Relaxed structures from a DFT study of an O vacancy near the interface of amorphous La2O3 on amorphous SiO2

They can include metastable forms and reference structures, such as a clean host or a free molecule. Learned potentials proposed many of the starting structures, and made any amorphous part.

A reaction's end (H2La36O123Si35, charge +2), relaxed in r2SCAN:
196
Lattice="11 0 0 0 11 0 0 0 26.0342" pbc="T T T"
Si 1.382 3.881 0.04
O 4.586 5.774 0.046
La 4.905 10.457 0.035
O 5.733 8.103 0.294
O 0.932 8.176 0.342
La 1.344 0.853 0.469
O 7.414 10.849 0.59
O 9.969 0.466 0.83
La 8.733 2.97 0.761
O 2.751 3.341 0.805
La 10.369 6.374 0.826
O 0.131 3.333 0.919
O 3.029 10.424 1.111
La 2.845 7.07 1.345
O 6.065 3.263 1.541
O 8.798 4.962 2.189
O 0.965 6.084 2.538
La 7.252 8.994 2.455
O 5.388 10.576 2.454
O 9.524 8.381 2.594
La 6.452 5.328 2.749
O 1.298 0.906 2.94
O 8.573 2.031 2.896
O 4.113 5.749 2.937
La 2.676 3.884 3.241
La 10.057 0.021 3.288
La 6.311 1.575 3.357
O 2.753 8.293 3.38
La 3.151 10.577 3.462
O 6.418 7.498 4.037
La 0.215 7.575 4.118
O 3.901 2.194 4.204
La 9.611 3.872 4.206
O 7.952 10.246 4.438
O 6.815 4.04 4.549
O 0.951 3.685 4.775
O 0.4 9.834 4.874
La 4.038 7.118 4.951
O 10.152 1.622 5.105
La 1.369 1.505 5.63
O 3.516 4.934 5.588
O 6.276 1.377 5.708
O 9.994 5.759 5.658
O 1.781 7.323 5.977
La 5.173 3.36 6.116
La 7.49 8.484 6.054
O 3.021 10.661 6.155
La 8.373 0.967 6.386
La 1.363 5.132 6.66
O 5.409 8.016 6.968
La 1.302 9.351 7.013
O 1.69 2.786 7.598
O 8.643 3.085 7.587
O 7.394 10.259 7.686
La 8.854 5.599 7.78
O 9.038 7.933 7.787
La 4.865 10.454 7.802
O 10.723 0.228 7.912
O 5.005 1.763 8.397
O 5.51 4.599 8.36
O 10.853 5.082 8.593
O 2.941 8.95 8.57
O 2.702 5.51 8.835
La 10.671 2.557 8.944
La 4.601 6.836 8.995
La 3.364 3.226 9.2
La 9.31 9.827 9.171
La 6.966 2.904 9.273
O 8.941 1.383 10.076
O 8.296 4.729 10.057
O 4.986 9.651 10.175
La 1.055 5.962 10.434
O 1.248 3.471 10.604
O 0.208 8.582 10.561
La 2.518 9.478 10.73
H 3.941 0.866 10.766
O 2.996 1.065 10.842
O 6.023 6.762 11.133
O 3.076 7.215 11.149
O 8.523 9.818 11.442
O 6.493 2.368 11.649
O 4.154 3.814 11.558
La 6.37 8.922 11.725
La 8.02 5.419 12.112
La 8.599 1.196 12.248
Si 5.399 3.239 12.448
La 2.037 2.659 12.518
H 5.074 10.973 12.514
O 10.595 6.237 12.646
La 10.253 8.745 12.729
La 4.244 6.162 12.809
O 0.113 1.488 12.997
O 1.885 5.036 13.116
O 1.573 9.67 13.064
O 8.891 3.425 13.211
O 6.018 4.536 13.168
O 8.14 7.629 13.376
O 4.617 2.223 13.525
Si 4.849 0.641 13.821
Si 0.546 5.631 13.82
O 5.635 7.86 13.899
O 9.61 10.707 14.013
O 3.45 0.113 14.383
Si 10.692 0.822 14.436
Si 2.106 10.179 14.486
Si 7.091 7.785 14.617
O 6.208 0.393 14.659
Si 9.469 3.523 14.714
O 10.77 4.519 14.715
O 0.98 6.865 14.843
O 0.994 0.16 15.185
O 9.975 2.063 15.254
O 3.528 6.33 15.391
O 2.552 8.891 15.367
O 7.393 9.166 15.425
O 8.275 4.111 15.657
O 7.336 6.584 15.677
Si 2.244 7.355 15.735
Si 6.765 10.538 15.962
O 5.637 4.715 16.167
Si 7.225 5.128 16.36
Si 4.233 5.386 16.589
O 7.873 0.389 16.755
O 3.099 4.286 16.932
O 5.467 10.286 16.886
O 2.094 7.305 17.343
O 0.968 2.896 17.754
O 4.486 6.39 17.83
O 7.603 5.168 17.945
Si 8.308 1.163 18.106
O 9.913 1.346 18.178
O 7.579 2.605 18.194
Si 2.385 3.535 18.183
Si 3.349 7.418 18.394
Si 5.194 9.89 18.432
O 3.932 8.902 18.471
O 3.42 2.382 18.629
Si 10.765 2.578 18.801
O 9.764 3.854 18.938
Si 8.141 3.963 18.893
O 6.547 9.184 19.021
O 4.831 0.226 19.265
O 7.854 0.378 19.431
O 1.991 4.559 19.382
Si 3.762 1.308 19.788
O 2.899 6.951 19.845
Si 7.601 9.912 20.028
O 2.42 0.536 20.255
O 0.391 2.212 20.259
O 9.046 9.207 20.253
O 7.596 4.09 20.41
Si 2.533 5.543 20.543
O 4.397 2.161 21.017
Si 1.105 1.008 21.091
O 3.863 4.824 21.106
O 0.356 8.229 21.212
O 0.026 10.821 21.174
Si 10.262 9.414 21.331
O 6.791 10.06 21.411
O 1.507 5.946 21.74
Si 4.4 3.525 21.88
Si 7.452 3.835 21.992
Si 1.355 7.494 22.258
O 2.885 8.098 22.272
O 5.879 3.843 22.412
O 1.661 1.502 22.532
O 8.042 2.391 22.48
O 8.137 5.039 22.808
O 9.559 9.389 22.779
Si 6.319 10.071 22.921
O 3.499 3.318 23.217
O 4.767 9.69 23.188
Si 3.884 8.353 23.496
O 6.419 0.549 23.572
Si 2.468 2.152 23.775
O 0.829 7.769 23.763
O 7.189 9.017 23.785
Si 7.593 1.657 23.866
O 4.923 7.175 23.857
Si 8.774 8.699 23.982
O 9.021 7.122 24.106
Si 8.324 5.66 24.285
O 8.831 0.863 24.569
O 1.354 2.926 24.693
O 3.392 1.3 24.799
O 0.976 10.335 24.768
O 7.02 2.704 24.929
O 3.044 8.641 24.872
O 6.892 5.931 25.041
Si 1.335 8.814 24.958
O 9.236 4.836 25.287
Si 5.558 6.826 25.336
O 9.204 9.325 25.408
La 4.891 3.507 25.643
O 1.407 5.456 25.866
Si 8.85 10.851 25.886

A reaction's end (H2La36O123Si35, charge +2), relaxed in r2SCAN:
196
Lattice="11 0 0 0 11 0 0 0 26.0342" pbc="T T T"
O 4.499 5.831 0.043
Si 1.315 3.922 0.058
La 4.873 10.488 0.064
O 5.663 8.149 0.288
O 0.845 8.223 0.296
La 1.296 0.88 0.441
O 7.36 10.858 0.562
O 9.908 0.506 0.822
La 8.657 3.017 0.794
O 0.05 3.321 0.873
O 2.673 3.387 0.852
La 10.272 6.464 0.895
O 2.968 10.396 1.096
La 2.754 7.173 1.336
O 5.941 3.343 1.565
O 8.697 4.986 2.223
La 7.247 9.093 2.533
O 5.341 10.656 2.473
O 0.858 6.158 2.601
O 9.526 8.353 2.561
La 6.329 5.434 2.751
O 1.213 0.974 2.866
O 8.431 2.036 2.911
O 4.017 5.874 2.946
La 10.035 0.141 3.258
La 2.586 4.08 3.273
La 6.178 1.706 3.399
O 2.559 8.34 3.369
La 3.054 10.595 3.456
O 6.341 7.567 4.02
La 0.184 7.672 4.187
La 9.402 4.053 4.303
O 3.609 2.303 4.378
O 6.73 4.045 4.491
O 8.069 10.13 4.512
O 0.86 3.937 4.877
O 0.526 10.043 4.909
O 10.128 1.788 4.996
La 3.993 7.377 5.019
La 1.319 1.723 5.494
O 9.404 6.115 5.6
O 6.217 1.39 5.719
O 3.635 5.136 5.682
O 3.434 10.025 5.859
La 7.607 8.256 6.067
La 5.221 3.495 6.244
O 1.672 7.446 6.172
La 8.405 0.924 6.318
La 1.588 5.167 6.859
O 5.441 7.976 6.968
La 1.444 9.625 6.981
O 1.66 2.704 7.577
O 8.696 3.012 7.585
O 7.484 10.228 7.591
La 5.052 10.459 7.567
O 10.586 0.253 7.759
La 8.8 5.548 7.931
O 6.305 4.851 8.114
O 8.766 7.816 8.149
O 5.124 1.92 8.314
O 10.972 5.043 8.637
O 2.834 10.753 8.651
O 2.946 5.454 8.824
La 10.611 2.552 8.926
La 4.942 6.622 8.964
La 9.343 9.831 9.159
La 7.031 2.859 9.326
La 3.118 2.12 9.372
O 5.03 9.131 9.849
O 8.9 1.299 10.071
O 8.515 4.47 10.232
La 1.348 5.674 10.461
O 0.343 8.858 10.53
O 1.251 3.284 10.651
La 2.658 9.614 10.715
O 6.211 6.567 11.144
O 3.211 7.147 11.185
O 2.873 0.866 11.374
O 4.152 3.611 11.505
O 8.549 9.764 11.453
La 6.429 8.761 11.566
O 6.441 2.085 11.702
La 8.625 1.089 12.245
La 8.129 5.32 12.19
Si 5.376 3.069 12.414
H 4.98 10.755 12.527
La 2.01 2.517 12.631
O 10.675 6.215 12.637
La 10.37 8.716 12.634
La 4.314 6.061 12.78
O 0.016 1.353 12.975
O 6.042 4.356 13.11
O 1.957 5.003 13.112
O 1.816 9.582 13.115
O 8.884 3.288 13.275
O 8.221 7.638 13.336
O 4.604 2.08 13.591
Si 4.995 0.538 13.767
Si 0.606 5.574 13.802
O 5.706 7.87 13.837
O 9.752 10.51 14.181
Si 10.74 0.734 14.455
O 6.387 0.296 14.556
Si 7.16 7.757 14.557
Si 2.174 10.072 14.562
Si 9.524 3.424 14.739
O 10.825 4.424 14.655
O 3.791 10.817 14.754
O 1.013 6.775 14.881
O 1.207 0.258 15.107
O 10.058 1.977 15.301
O 3.588 6.317 15.401
O 7.383 6.488 15.55
O 7.432 9.067 15.508
O 2.482 8.843 15.55
H 4.239 10.528 15.633
O 8.36 4.042 15.707
Si 2.256 7.253 15.789
Si 6.851 10.485 15.931
O 5.685 4.659 16.145
Si 7.277 5.081 16.326
Si 4.288 5.338 16.577
O 5.402 10.309 16.727
O 7.837 0.364 16.826
O 3.13 4.253 16.901
O 2.128 7.155 17.395
O 0.957 2.909 17.735
O 4.555 6.323 17.834
O 7.626 5.192 17.915
Si 8.287 1.187 18.156
O 9.894 1.351 18.21
O 7.573 2.634 18.205
Si 2.368 3.566 18.164
O 3.963 8.857 18.343
Si 5.172 9.903 18.327
Si 3.415 7.349 18.392
O 3.379 2.413 18.659
Si 10.765 2.593 18.798
O 9.771 3.872 18.927
Si 8.152 4 18.889
O 6.573 9.273 18.859
O 4.765 0.231 19.136
O 1.966 4.645 19.309
O 7.811 0.44 19.498
Si 3.737 1.303 19.775
O 3.024 6.957 19.877
Si 7.562 9.932 19.993
O 0.415 2.236 20.245
O 9.014 9.243 20.205
O 2.408 0.524 20.262
O 7.62 4.154 20.404
Si 2.536 5.555 20.522
O 4.429 2.105 21.003
Si 1.091 1.019 21.094
O 3.815 4.744 21.06
O 0.324 8.257 21.162
O 10.992 10.849 21.156
Si 10.226 9.437 21.298
O 6.672 9.944 21.334
O 1.5 5.987 21.695
Si 4.402 3.483 21.855
Si 7.451 3.895 21.988
Si 1.324 7.535 22.22
O 2.843 8.16 22.244
O 5.871 3.862 22.358
O 1.637 1.521 22.533
O 8.062 2.473 22.497
O 9.505 9.396 22.733
O 8.088 5.114 22.816
Si 6.27 10.091 22.87
O 3.512 3.293 23.196
O 4.718 9.742 23.186
O 6.417 0.598 23.42
Si 3.83 8.406 23.484
O 0.776 7.8 23.715
Si 7.55 1.702 23.845
Si 2.443 2.178 23.779
O 4.864 7.223 23.844
O 7.147 9.071 23.764
Si 8.729 8.74 23.965
O 8.962 7.167 24.126
Si 8.257 5.71 24.308
O 8.778 0.905 24.557
O 1.356 3.004 24.677
O 0.917 10.375 24.715
O 3.342 1.324 24.822
O 2.973 8.675 24.847
O 6.921 2.698 24.927
Si 1.266 8.852 24.916
O 6.812 5.971 25.039
O 9.149 4.885 25.323
Si 5.482 6.873 25.334
O 9.179 9.38 25.374
La 4.804 3.557 25.667
O 1.329 5.503 25.932
Si 8.797 10.89 25.869

A reaction's end (H2La36O123Si35, charge +2), relaxed in r2SCAN:
196
Lattice="11 0 0 0 11 0 0 0 26.0342" pbc="T T T"
La 4.871 10.503 0.097
O 4.676 5.847 0.282
O 5.804 8.185 0.317
La 1.317 0.919 0.4
O 0.882 8.218 0.367
O 7.388 10.921 0.633
O 2.707 3.426 0.731
O 9.949 0.527 0.816
La 8.687 3.067 0.769
O 0.113 3.39 0.911
La 10.24 6.505 0.895
O 2.954 10.48 1.11
La 2.724 7.072 1.416
O 5.916 3.257 1.53
O 8.622 5.029 2.187
La 7.265 9.044 2.477
O 5.315 10.624 2.473
O 0.801 6.115 2.598
O 9.543 8.342 2.579
La 6.177 5.38 2.718
O 1.302 1.169 2.888
O 8.493 2.092 2.862
La 2.277 3.909 3.123
O 3.853 5.67 3.181
La 10.074 0.194 3.251
La 6.317 1.615 3.338
O 2.536 8.333 3.348
La 3.003 10.588 3.473
O 6.288 7.559 3.96
La 0.18 7.658 4.213
La 9.32 4.125 4.302
O 6.732 4 4.437
O 8.054 10.266 4.395
O 3.43 2.568 4.66
O 0.568 10.092 4.855
O 10.098 1.837 4.955
O 0.796 4.041 4.955
La 4.019 7.469 5.089
O 9.329 6.226 5.535
La 1.247 1.77 5.601
O 6.179 1.392 5.659
O 3.423 9.99 5.848
La 7.616 8.35 6.018
La 5.172 3.497 6.138
O 1.64 7.463 6.207
La 8.394 0.993 6.299
O 3.979 5.567 6.436
La 1.7 5.176 6.928
O 5.503 8.111 6.947
La 1.416 9.662 6.998
O 8.735 3.106 7.493
O 1.598 2.779 7.634
O 7.479 10.304 7.553
La 5.024 10.518 7.598
O 10.567 0.36 7.684
La 8.896 5.668 7.88
O 8.85 7.928 8.022
O 6.451 4.938 8.063
O 5.135 2.036 8.301
O 0.044 5.152 8.624
O 2.77 10.825 8.595
La 4.899 6.491 8.716
La 10.578 2.635 8.974
O 3.002 5.109 9.044
La 9.339 9.913 9.123
La 7.092 2.99 9.185
La 3.115 2.354 9.376
O 4.982 9.311 9.842
O 8.838 1.347 10.049
O 8.632 4.477 10.178
O 0.298 8.981 10.441
La 1.352 5.648 10.539
O 1.167 3.254 10.709
La 2.638 9.721 10.702
O 6.199 6.527 11.026
H 5.495 1.311 11.2
O 3.152 7.222 11.2
O 3.02 0.987 11.327
O 8.48 9.781 11.377
O 6.122 1.999 11.498
La 6.373 8.713 11.488
O 4.008 3.703 11.618
La 8.157 5.359 12.131
La 8.601 1.039 12.233
Si 5.235 3.102 12.449
O 10.663 6.221 12.603
La 10.351 8.733 12.569
H 5.096 10.812 12.578
La 1.971 2.46 12.689
La 4.279 6.092 12.724
O 10.961 1.31 12.947
O 6.136 4.292 12.963
O 1.631 9.624 13.041
O 1.908 4.973 13.112
O 8.8 3.25 13.201
O 8.215 7.622 13.29
O 4.633 2.112 13.622
Si 0.557 5.559 13.794
O 5.703 7.784 13.762
Si 4.861 0.514 13.872
O 9.577 10.532 14.052
Si 10.633 0.682 14.429
Si 7.149 7.741 14.514
Si 2.115 10.101 14.484
O 3.496 10.983 14.492
O 10.733 4.394 14.583
O 6.256 0.317 14.665
Si 9.435 3.393 14.676
O 0.951 6.728 14.893
O 1.004 0.125 15.134
O 9.96 1.951 15.243
O 3.539 6.295 15.364
O 2.472 8.809 15.386
O 7.38 9.064 15.432
O 7.388 6.482 15.525
O 8.28 4.014 15.643
Si 2.222 7.264 15.737
Si 6.805 10.459 15.964
O 5.641 4.688 16.1
Si 7.237 5.074 16.294
Si 4.245 5.356 16.559
O 7.915 0.315 16.757
O 3.115 4.254 16.915
O 5.507 10.254 16.899
O 2.101 7.213 17.349
O 0.962 2.897 17.73
O 4.507 6.35 17.811
O 7.588 5.134 17.887
Si 8.313 1.128 18.098
O 9.916 1.329 18.174
O 7.575 2.569 18.181
Si 2.376 3.538 18.172
Si 3.367 7.379 18.375
O 3.929 8.872 18.425
Si 5.187 9.866 18.435
O 3.396 2.384 18.65
Si 10.758 2.577 18.775
O 9.75 3.848 18.901
Si 8.127 3.945 18.86
O 6.519 9.162 19.073
O 4.796 0.205 19.253
O 1.967 4.586 19.348
O 7.851 0.356 19.427
Si 3.744 1.295 19.792
O 2.928 6.955 19.845
Si 7.574 9.912 20.062
O 0.386 2.228 20.235
O 2.401 0.53 20.269
O 9.011 9.198 20.315
O 7.598 4.096 20.386
Si 2.518 5.551 20.522
O 4.393 2.141 21.022
Si 1.08 1.024 21.081
O 3.844 4.808 21.061
O 0.351 8.255 21.245
O 10.993 10.845 21.173
Si 10.247 9.432 21.366
O 6.75 10.118 21.433
O 1.497 5.957 21.724
Si 4.39 3.527 21.851
Si 7.44 3.859 21.974
Si 1.347 7.497 22.278
O 2.885 8.079 22.316
O 5.864 3.87 22.381
O 1.621 1.546 22.518
O 8.01 2.413 22.481
O 8.115 5.063 22.806
O 9.568 9.429 22.825
Si 6.279 10.106 22.944
O 3.48 3.359 23.19
O 4.743 9.681 23.231
O 6.364 0.587 23.596
Si 3.857 8.352 23.558
Si 2.423 2.22 23.747
O 0.817 7.764 23.785
O 7.168 9.054 23.786
Si 7.548 1.693 23.871
O 4.858 7.156 23.975
Si 8.748 8.742 24.005
O 8.98 7.163 24.117
Si 8.301 5.691 24.284
O 8.782 0.888 24.568
O 1.298 3.026 24.632
O 3.321 1.367 24.791
O 0.932 10.345 24.755
O 6.987 2.753 24.928
O 3.006 8.667 24.92
O 6.864 5.94 25.048
Si 1.299 8.829 24.975
O 9.226 4.889 25.29
Si 5.575 6.872 25.431
O 9.148 9.365 25.445
La 4.852 3.572 25.611
O 1.348 5.546 25.895
Si 8.809 10.904 25.901
Si 1.321 3.964 26.021

A reaction's end (H2La36O123Si35, charge +2), relaxed in r2SCAN:
196
Lattice="11 0 0 0 11 0 0 0 26.0342" pbc="T T T"
La 4.92 10.488 0.021
Si 1.382 3.88 0.088
O 4.574 5.816 0.074
O 5.743 8.135 0.29
O 0.896 8.181 0.302
La 1.344 0.827 0.472
O 7.417 10.84 0.565
O 9.967 0.47 0.839
La 8.711 2.983 0.781
O 0.119 3.321 0.942
O 2.747 3.334 0.855
La 10.353 6.393 0.872
O 3.032 10.367 1.092
La 2.804 7.154 1.366
O 6.029 3.316 1.575
O 8.77 4.993 2.191
O 5.393 10.647 2.443
La 7.243 9.056 2.481
O 0.908 6.134 2.601
O 9.535 8.433 2.685
La 6.424 5.396 2.763
O 1.262 0.824 2.933
O 8.532 2.033 2.903
O 4.088 5.862 2.953
La 10.036 0.035 3.29
La 2.701 4.003 3.258
La 6.282 1.655 3.423
O 2.602 8.342 3.428
La 3.184 10.601 3.445
O 6.358 7.562 4.051
La 9.631 3.94 4.205
La 0.189 7.604 4.247
O 3.754 2.236 4.273
O 7.893 10.289 4.439
O 6.788 4.042 4.508
O 0.991 3.771 4.802
O 10.187 1.711 5.037
La 3.963 7.258 5.002
O 0.263 9.886 5.078
La 1.402 1.605 5.536
O 3.554 5.063 5.641
O 9.952 5.8 5.66
O 6.201 1.429 5.779
O 3.118 10.482 5.988
La 7.386 8.486 6.076
La 5.219 3.505 6.208
La 8.397 0.971 6.322
O 1.748 7.447 6.253
La 1.438 5.118 6.783
O 5.238 8.134 6.944
La 1.293 9.602 7.071
O 1.579 2.697 7.612
O 8.669 3.034 7.576
O 7.328 10.32 7.634
La 4.864 10.583 7.669
O 10.463 0.267 7.836
La 8.791 5.568 7.808
O 8.756 7.882 7.879
O 6.248 4.95 8.023
O 4.985 2.022 8.339
O 10.901 5.034 8.635
O 2.869 5.254 8.851
La 4.788 6.617 8.927
O 2.676 10.904 8.858
La 10.512 2.521 8.963
La 9.187 9.834 9.134
La 6.981 2.945 9.279
La 3.033 2.337 9.399
O 4.863 9.15 9.833
O 8.763 1.343 10.101
O 8.438 4.59 10.149
La 1.225 5.723 10.409
O 0.214 8.745 10.39
O 1.135 3.264 10.745
La 2.463 9.509 10.697
O 3.068 7.18 11.039
O 6.041 6.556 11.068
O 8.361 9.754 11.387
O 6.373 2.377 11.584
O 3.97 3.716 11.573
La 6.27 8.751 11.561
O 3.12 0.834 11.719
La 7.984 5.307 12.153
La 8.392 1.085 12.287
Si 5.257 3.186 12.422
H 5.35 10.881 12.472
La 10.173 8.697 12.579
O 10.518 6.232 12.697
La 1.775 2.76 12.786
La 4.187 6.12 12.753
Si 4.155 0.62 12.935
O 10.954 1.371 12.928
O 1.461 9.458 12.997
O 1.857 5.145 13.054
O 8.791 3.289 13.232
O 5.886 4.465 13.167
O 8.077 7.592 13.279
O 4.591 2.089 13.514
Si 0.501 5.621 13.821
O 5.599 7.796 13.813
O 9.57 10.543 14.018
O 3.471 10.812 14.143
Si 10.629 0.688 14.381
Si 2.057 10.024 14.374
O 10.869 4.276 14.519
Si 7.056 7.768 14.539
O 6.742 0.598 14.668
Si 9.472 3.397 14.682
H 6.142 1.338 14.835
O 1.018 0.108 15.046
O 0.907 6.694 14.994
O 9.956 1.937 15.245
O 2.455 8.78 15.329
O 7.353 9.147 15.345
O 3.527 6.267 15.359
O 8.386 4.14 15.642
O 7.339 6.569 15.609
Si 2.225 7.253 15.762
Si 6.968 10.576 15.955
O 5.7 4.66 16.116
Si 7.275 5.122 16.322
Si 4.293 5.336 16.534
O 5.594 10.482 16.816
O 8.114 0.186 16.917
O 3.171 4.225 16.884
O 2.172 7.244 17.374
O 1.011 2.927 17.775
O 4.58 6.346 17.762
O 7.637 5.141 17.911
O 7.69 2.568 18.14
Si 8.425 1.12 18.196
Si 2.44 3.561 18.174
O 10.022 1.329 18.314
Si 3.486 7.412 18.341
O 4.067 8.899 18.271
Si 5.272 9.963 18.321
O 3.445 2.409 18.677
Si 10.838 2.617 18.858
Si 8.187 3.945 18.869
O 6.625 9.268 18.925
O 9.811 3.875 18.95
O 4.824 0.221 19.232
O 2.071 4.672 19.298
O 7.885 0.452 19.561
Si 3.78 1.3 19.803
O 3.122 6.997 19.837
Si 7.617 9.937 20.028
O 9.071 9.242 20.24
O 2.434 0.535 20.275
O 0.492 2.304 20.316
O 7.623 4.066 20.384
Si 2.63 5.602 20.496
O 4.428 2.125 21.045
Si 1.138 1.042 21.123
O 3.886 4.79 21.095
O 0.407 8.311 21.169
O 0.011 10.896 21.187
Si 10.283 9.464 21.319
O 6.746 9.957 21.384
O 1.567 6.021 21.651
Si 4.428 3.506 21.884
Si 7.481 3.852 21.978
Si 1.394 7.552 22.208
O 2.919 8.161 22.255
O 5.91 3.84 22.393
O 8.093 2.433 22.501
O 1.699 1.5 22.571
O 8.138 5.074 22.797
O 9.579 9.387 22.764
Si 6.335 10.066 22.91
O 3.534 3.322 23.232
O 4.786 9.717 23.243
O 6.466 0.563 23.498
Si 3.895 8.375 23.504
O 0.845 7.781 23.712
Si 2.497 2.17 23.807
O 7.212 9.031 23.787
Si 7.609 1.676 23.863
O 4.925 7.187 23.86
Si 8.795 8.707 23.976
O 9.029 7.131 24.121
Si 8.32 5.672 24.289
O 8.846 0.887 24.575
O 1.384 2.95 24.721
O 0.984 10.344 24.743
O 3.415 1.318 24.837
O 6.993 2.685 24.942
O 3.033 8.634 24.869
Si 1.328 8.817 24.926
O 6.881 5.939 25.041
O 9.221 4.842 25.296
Si 5.555 6.85 25.346
O 9.234 9.344 25.395
La 4.883 3.546 25.673
O 1.407 5.46 25.944
Si 8.859 10.86 25.878

A reaction's end (H2La36O123Si35, charge +2), relaxed in r2SCAN under constraints:
196
Lattice="11 0 0 0 11 0 0 0 26.0342" pbc="T T T"
O 4.56 5.786 0.046
La 4.898 10.46 0.026
Si 1.355 3.89 0.055
O 5.735 8.104 0.282
O 0.908 8.196 0.331
La 1.336 0.855 0.457
O 7.409 10.841 0.57
O 9.963 0.464 0.805
La 8.707 2.977 0.751
O 2.731 3.353 0.81
La 10.322 6.42 0.842
O 0.11 3.316 0.923
O 3.013 10.414 1.079
La 2.794 7.072 1.348
O 6.049 3.281 1.542
O 8.761 4.989 2.16
La 7.242 9.009 2.447
O 5.381 10.59 2.43
O 0.892 6.104 2.56
O 9.517 8.364 2.594
La 6.437 5.346 2.749
O 1.29 0.916 2.939
O 8.558 2.038 2.868
O 4.089 5.777 2.939
La 2.706 3.894 3.244
La 10.039 0.047 3.258
La 6.294 1.589 3.385
O 2.653 8.3 3.385
La 3.152 10.586 3.439
O 6.385 7.516 4.031
O 3.952 2.245 4.16
La 9.63 3.925 4.161
La 0.193 7.596 4.164
O 7.915 10.267 4.403
O 6.893 4.045 4.527
O 0.992 3.722 4.802
O 0.304 9.877 4.918
O 10.157 1.688 5.03
La 3.992 7.174 4.951
La 1.333 1.554 5.604
O 3.563 4.985 5.648
O 9.979 5.776 5.65
O 6.235 1.394 5.756
La 7.408 8.5 6.048
O 3.049 10.634 5.955
O 1.774 7.385 6.109
La 5.279 3.467 6.151
La 8.407 0.976 6.341
La 1.393 5.141 6.711
O 5.266 8.139 6.883
La 1.288 9.489 7.006
O 1.57 2.747 7.647
O 8.675 3.032 7.594
O 7.384 10.309 7.65
La 4.832 10.563 7.664
O 10.533 0.24 7.819
La 8.783 5.557 7.771
O 8.814 7.882 7.855
O 6.211 4.897 8.096
O 4.987 1.98 8.348
O 10.893 5.133 8.604
O 2.742 10.042 8.671
O 2.871 5.353 8.868
La 4.852 6.731 8.95
La 10.557 2.613 9.007
La 9.228 9.835 9.112
La 6.995 2.908 9.289
La 3.171 3.019 9.311
O 5.126 9.043 9.81
O 8.841 1.325 10.086
O 8.514 4.514 10.144
La 1.11 5.976 10.423
O 0.345 8.503 10.59
O 1.143 3.489 10.708
La 2.635 9.498 10.789
O 2.836 1.166 11.058
O 6.145 6.545 11.093
O 3.153 7.184 11.103
H 3.736 0.904 11.347
O 8.553 9.756 11.42
O 4.119 3.785 11.619
La 6.432 8.737 11.581
O 6.445 2.341 11.687
H 4.712 10.825 11.871
La 8.085 5.323 12.131
La 8.525 1.117 12.256
Si 5.38 3.234 12.485
La 1.887 2.72 12.645
O 10.601 6.23 12.665
La 10.293 8.729 12.687
La 4.246 6.124 12.787
O 0.033 1.421 13.042
O 1.914 5.103 13.145
O 1.611 9.707 13.107
O 8.861 3.324 13.249
O 6.024 4.51 13.21
O 8.17 7.593 13.348
O 4.583 2.273 13.651
Si 0.547 5.631 13.838
O 5.658 7.82 13.824
O 9.54 10.645 14.06
Si 4.764 0.779 14.157
Si 10.617 0.761 14.481
O 3.41 0.142 14.615
O 10.812 4.42 14.65
Si 7.101 7.755 14.564
Si 2.06 10.163 14.565
O 6.207 0.4 14.697
Si 9.47 3.466 14.73
O 0.939 6.829 14.913
O 0.921 0.112 15.248
O 9.947 2.018 15.319
O 3.524 6.322 15.404
O 2.517 8.864 15.415
O 7.374 9.138 15.388
O 8.309 4.129 15.661
O 7.325 6.577 15.657
Si 2.228 7.32 15.77
Si 6.792 10.489 15.988
O 5.644 4.697 16.168
Si 7.231 5.128 16.352
Si 4.239 5.368 16.59
O 7.895 0.342 16.775
O 3.108 4.259 16.923
O 5.47 10.278 16.885
O 2.092 7.262 17.378
O 0.97 2.881 17.753
O 4.493 6.362 17.84
O 7.605 5.165 17.938
Si 8.316 1.151 18.117
O 9.919 1.325 18.204
O 7.591 2.596 18.165
Si 2.383 3.531 18.185
Si 3.36 7.392 18.408
Si 5.189 9.878 18.436
O 3.937 8.881 18.456
O 3.416 2.381 18.647
Si 10.77 2.57 18.805
O 9.766 3.846 18.924
Si 8.143 3.955 18.881
O 6.551 9.182 19.009
O 4.814 0.214 19.258
O 7.832 0.386 19.442
O 1.979 4.576 19.36
Si 3.753 1.297 19.801
O 2.926 6.944 19.867
Si 7.596 9.911 20.029
O 9.045 9.216 20.237
O 2.411 0.527 20.264
O 0.398 2.219 20.263
O 7.596 4.073 20.395
Si 2.524 5.535 20.544
O 4.399 2.137 21.03
Si 1.099 1.01 21.102
O 3.844 4.793 21.093
O 0.349 8.231 21.2
O 0.015 10.827 21.18
Si 10.256 9.416 21.326
O 6.773 10.041 21.404
O 1.492 5.943 21.732
Si 4.395 3.511 21.881
Si 7.447 3.829 21.981
Si 1.341 7.493 22.252
O 2.87 8.095 22.266
O 5.875 3.846 22.394
O 1.653 1.513 22.537
O 8.031 2.385 22.468
O 8.133 5.033 22.797
O 9.539 9.382 22.764
Si 6.3 10.068 22.914
O 3.496 3.321 23.22
O 4.748 9.688 23.177
Si 3.868 8.351 23.491
O 6.398 0.552 23.55
Si 2.456 2.166 23.783
O 0.809 7.771 23.753
O 7.172 9.023 23.783
Si 7.575 1.653 23.855
O 4.909 7.175 23.85
Si 8.756 8.696 23.972
O 8.993 7.12 24.09
Si 8.306 5.654 24.278
O 8.814 0.853 24.547
O 1.343 2.948 24.694
O 0.968 10.344 24.741
O 3.376 1.31 24.805
O 6.998 2.697 24.916
O 3.025 8.635 24.863
Si 1.319 8.823 24.945
O 6.866 5.915 25.025
O 9.222 4.843 25.283
Si 5.542 6.826 25.332
O 9.2 9.32 25.394
La 4.875 3.517 25.657
O 1.373 5.467 25.896
Si 8.842 10.847 25.867
